Relaxed structures from a DFT study of C on O's site next to interstitial Li in SiO2 (P3221)

They can include metastable forms, forms that only their symmetry keeps from distorting, and reference structures, such as a clean host or a free molecule. Many lattices were held, and may come from another functional. Learned potentials proposed many of the starting structures, and made any amorphous part.

A supercell with the defect (1 C, 1 Li, 47 O and 24 Si atoms, net moment 1 μB), relaxed in r2SCAN:
73
Lattice="0 -8.5203 -5.416 0 8.5203 -5.416 9.8384 0 -5.416" pbc="T T T"
O 8.173 0.64 -13.841
O 6.353 -1.176 -13.299
O 8.71 3.14 -13.278
Si 9.601 -4.215 -12.682
Si 7.278 -0.022 -12.667
Si 9.732 4.234 -12.634
O 8.681 -3.065 -12.039
O 6.285 1.047 -11.971
O 8.686 5.298 -11.986
O 3.198 -0.643 -11.507
O 8.287 -0.552 -11.533
O 5.617 3.442 -11.349
Si 8.709 -1.955 -10.855
Si 8.653 6.481 -10.852
Si 3.765 -2.007 -10.835
Si 6.265 2.073 -10.728
C 3.045 2.697 -10.463
O 7.764 2.418 -10.265
O 7.724 -6.014 -10.217
O 5.229 -1.746 -10.243
O 2.749 -2.484 -9.67
O 7.727 -2.33 -9.66
O 7.678 5.942 -9.684
O 0.384 1.854 -9.624
O 5.387 1.567 -9.476
Si 8.72 -6.505 -9.055
Si 1.283 -2.262 -9.061
Si 6.201 -2.302 -9.037
Si 3.87 1.96 -9.004
Si 8.711 1.987 -9.013
Si 6.226 6.223 -9.033
O 5.833 -3.684 -8.428
O 0.74 -3.636 -8.416
O 3.165 0.622 -8.441
O 5.67 4.857 -8.385
O 8.168 0.639 -8.337
O 1.303 -1.13 -7.907
O 6.218 -1.088 -7.92
O 8.664 3.173 -7.923
O 3.678 -5.514 -7.761
O 3.878 3.046 -7.8
Si 2.29 -0.037 -7.252
Li 6.944 -4.337 -7.226
Si 7.167 -0.008 -7.231
Si 4.771 4.243 -7.183
O 1.322 -7.375 -6.586
O 3.8 5.37 -6.571
O 1.388 1.085 -6.522
O 6.27 1.128 -6.511
Si 4.017 -4.879 -6.329
O 3.678 -3.307 -6.337
O 3.266 -0.715 -6.156
O 0.657 -4.856 -6.09
O 8.109 -0.683 -6.089
O 0.81 3.595 -6.067
O 5.728 3.651 -6.031
Si 1.31 -6.196 -5.47
Si 3.75 -2.025 -5.36
Si 1.347 2.228 -5.385
Si 6.225 2.272 -5.367
O 0.372 -1.812 -4.85
O 5.244 -1.787 -4.796
O 2.812 2.495 -4.777
O 0.289 6.72 -4.842
O 0.361 1.773 -4.184
O 5.249 1.79 -4.161
O 2.807 -2.365 -4.089
Si 1.286 -2.226 -3.589
Si 3.756 1.97 -3.57
O 0.795 -3.636 -2.96
O 3.187 0.553 -3.017
O 1.227 -1.113 -2.421
Si 2.248 -0.013 -1.818

A supercell with the defect (1 C, 1 Li, 47 O and 24 Si atoms, net moment 1 μB), relaxed in HSE06:
73
Lattice="0 -8.5203 -5.416 0 8.5203 -5.416 9.8384 0 -5.416" pbc="T T T"
O 8.185 0.651 -13.833
O 6.363 -1.163 -13.311
O 8.711 3.15 -13.287
Si 9.605 -4.215 -12.684
Si 7.289 -0.021 -12.671
Si 9.734 4.233 -12.635
O 8.689 -3.076 -12.025
O 6.298 1.04 -11.968
O 8.693 5.291 -11.978
O 3.206 -0.657 -11.515
O 8.294 -0.564 -11.545
O 5.614 3.429 -11.358
Si 8.704 -1.959 -10.854
Si 8.649 6.479 -10.854
Si 3.76 -2.017 -10.834
Si 6.26 2.066 -10.732
C 3.044 2.695 -10.468
O 7.75 2.42 -10.257
O 7.709 -6.017 -10.206
O 5.212 -1.754 -10.224
O 2.731 -2.491 -9.685
O 7.711 -2.327 -9.672
O 7.662 5.946 -9.699
O 0.376 1.866 -9.633
O 5.376 1.561 -9.488
Si 8.717 -6.497 -9.056
Si 1.277 -2.256 -9.064
Si 6.198 -2.297 -9.03
Si 3.87 1.964 -9.007
Si 8.703 1.995 -9.015
Si 6.222 6.232 -9.034
O 5.845 -3.672 -8.407
O 0.736 -3.622 -8.411
O 3.163 0.638 -8.433
O 5.678 4.872 -8.374
O 8.166 0.655 -8.326
O 1.314 -1.122 -7.918
O 6.227 -1.079 -7.925
O 8.668 3.185 -7.934
O 3.678 -5.507 -7.765
O 3.891 3.057 -7.817
Si 2.295 -0.036 -7.252
Li 6.947 -4.33 -7.223
Si 7.172 -0.006 -7.229
Si 4.78 4.244 -7.184
O 1.329 -7.391 -6.572
O 3.809 5.36 -6.564
O 1.394 1.073 -6.511
O 6.275 1.117 -6.497
Si 4.019 -4.882 -6.332
O 3.689 -3.314 -6.329
O 3.269 -0.727 -6.167
O 0.668 -4.87 -6.111
O 8.115 -0.691 -6.1
O 0.809 3.58 -6.08
O 5.73 3.638 -6.04
Si 1.309 -6.203 -5.474
Si 3.745 -2.029 -5.36
Si 1.339 2.221 -5.385
Si 6.218 2.265 -5.364
O 0.357 -1.81 -4.835
O 5.228 -1.782 -4.783
O 2.794 2.494 -4.766
O 0.274 6.725 -4.831
O 0.343 1.774 -4.195
O 5.231 1.794 -4.169
O 2.792 -2.366 -4.101
Si 1.28 -2.223 -3.587
Si 3.746 1.975 -3.568
O 0.793 -3.628 -2.952
O 3.187 0.562 -3.006
O 1.236 -1.111 -2.423
Si 2.255 -0.018 -1.814

A supercell with the defect (1 C, 1 Li, 47 O and 24 Si atoms, net moment 1 μB), relaxed in PBEsol:
73
Lattice="0 -8.5203 -5.416 0 8.5203 -5.416 9.8384 0 -5.416" pbc="T T T"
O 8.17 0.617 -13.856
O 6.337 -1.194 -13.274
O 8.696 3.128 -13.264
Si 9.594 -4.214 -12.68
Si 7.27 -0.024 -12.662
Si 9.728 4.234 -12.635
O 8.667 -3.048 -12.053
O 6.267 1.06 -11.987
O 8.669 5.309 -12.003
O 3.201 -0.62 -11.485
O 8.283 -0.53 -11.508
O 5.63 3.467 -11.347
Si 8.66 6.489 -10.852
Si 3.774 -2.001 -10.834
Si 8.713 -1.949 -10.849
Si 6.269 2.082 -10.73
C 3.056 2.704 -10.468
O 5.253 -1.74 -10.256
O 7.782 2.429 -10.279
O 7.74 -6.006 -10.232
O 2.771 -2.499 -9.655
O 7.7 5.934 -9.667
O 7.748 -2.346 -9.635
O 0.401 1.844 -9.607
O 5.402 1.562 -9.464
Si 8.722 -6.514 -9.055
Si 1.29 -2.272 -9.063
Si 6.205 -2.32 -9.033
Si 3.871 1.957 -9.008
Si 8.714 1.981 -9.012
Si 6.232 6.215 -9.031
O 3.162 0.605 -8.46
O 0.737 -3.659 -8.434
O 5.821 -3.715 -8.438
O 8.164 0.616 -8.356
O 5.669 4.831 -8.407
O 1.291 -1.146 -7.891
O 6.204 -1.113 -7.898
O 8.647 3.159 -7.902
O 3.664 -5.508 -7.767
O 3.858 3.035 -7.786
Si 2.282 -0.035 -7.253
Li 6.949 -4.335 -7.236
Si 7.159 -0.011 -7.232
Si 4.764 4.244 -7.186
O 1.307 -7.362 -6.598
O 3.787 5.387 -6.592
O 1.363 1.098 -6.543
O 6.253 1.138 -6.528
O 3.674 -3.288 -6.359
Si 4.022 -4.867 -6.333
O 0.655 -4.833 -6.069
O 3.266 -0.687 -6.137
O 8.11 -0.66 -6.069
O 0.809 3.618 -6.049
O 5.724 3.67 -6.017
Si 1.315 -6.187 -5.465
Si 3.757 -2.014 -5.358
Si 1.348 2.232 -5.386
Si 6.227 2.277 -5.367
O 0.393 -1.8 -4.862
O 0.312 6.727 -4.861
O 5.264 -1.773 -4.808
O 2.831 2.497 -4.8
O 0.378 1.765 -4.167
O 2.828 -2.373 -4.071
O 5.267 1.776 -4.147
Si 1.293 -2.23 -3.587
Si 3.76 1.964 -3.574
O 0.797 -3.656 -2.977
O 3.188 0.538 -3.027
O 1.218 -1.125 -2.401
Si 2.245 -0.01 -1.813

A supercell with the defect (1 C, 1 Li, 47 O and 24 Si atoms, net moment 1 μB), relaxed in RPBE:
73
Lattice="0 -8.5203 -5.416 0 8.5203 -5.416 9.8384 0 -5.416" pbc="T T T"
O 8.166 0.595 -13.864
O 6.316 -1.201 -13.262
O 8.696 3.115 -13.251
Si 9.586 -4.217 -12.675
Si 7.255 -0.025 -12.658
Si 9.733 4.235 -12.638
O 8.656 -3.035 -12.066
O 6.247 1.075 -11.999
O 8.671 5.322 -12.014
O 3.192 -0.604 -11.46
O 8.27 -0.514 -11.489
O 5.626 3.492 -11.345
Si 3.783 -1.992 -10.825
Si 8.718 -1.942 -10.848
Si 8.676 6.495 -10.846
Si 6.265 2.096 -10.733
C 3.048 2.714 -10.47
O 5.273 -1.715 -10.264
O 7.785 2.44 -10.286
O 7.754 -6.003 -10.238
O 7.717 5.93 -9.655
O 2.801 -2.514 -9.629
O 7.77 -2.359 -9.62
O 0.412 1.816 -9.594
O 5.401 1.567 -9.462
Si 8.726 -6.528 -9.051
Si 1.307 -2.288 -9.052
Si 6.211 -2.326 -9.037
Si 3.864 1.96 -9.008
Si 8.712 1.976 -9.012
Si 6.237 6.21 -9.033
O 5.814 -3.732 -8.472
O 3.156 0.594 -8.475
O 0.749 -3.686 -8.432
O 8.164 0.598 -8.367
O 5.669 4.816 -8.42
O 1.289 -1.163 -7.871
O 6.204 -1.137 -7.87
O 8.631 3.151 -7.891
O 3.646 -5.501 -7.773
O 3.834 3.037 -7.777
Si 2.278 -0.03 -7.253
Li 6.952 -4.327 -7.245
Si 7.163 -0.018 -7.224
Si 4.758 4.245 -7.187
O 1.285 -7.357 -6.612
O 1.341 1.108 -6.56
O 3.783 5.4 -6.596
O 6.243 1.137 -6.532
O 3.658 -3.266 -6.385
Si 4.012 -4.851 -6.339
O 3.276 -0.653 -6.122
O 8.13 -0.639 -6.051
O 0.637 -4.823 -6.042
O 0.821 3.64 -6.037
O 5.728 3.678 -6.014
Si 1.306 -6.191 -5.463
Si 3.764 -2 -5.364
Si 1.351 2.238 -5.388
Si 6.233 2.278 -5.366
O 0.41 -1.788 -4.875
O 0.337 6.726 -4.86
O 5.284 -1.768 -4.826
O 2.846 2.491 -4.814
O 0.385 1.761 -4.162
O 2.846 -2.377 -4.066
O 5.282 1.766 -4.134
Si 1.302 -2.236 -3.592
Si 3.765 1.958 -3.573
O 0.805 -3.675 -2.996
O 3.197 0.525 -3.024
O 1.212 -1.137 -2.394
Si 2.238 -0.012 -1.808
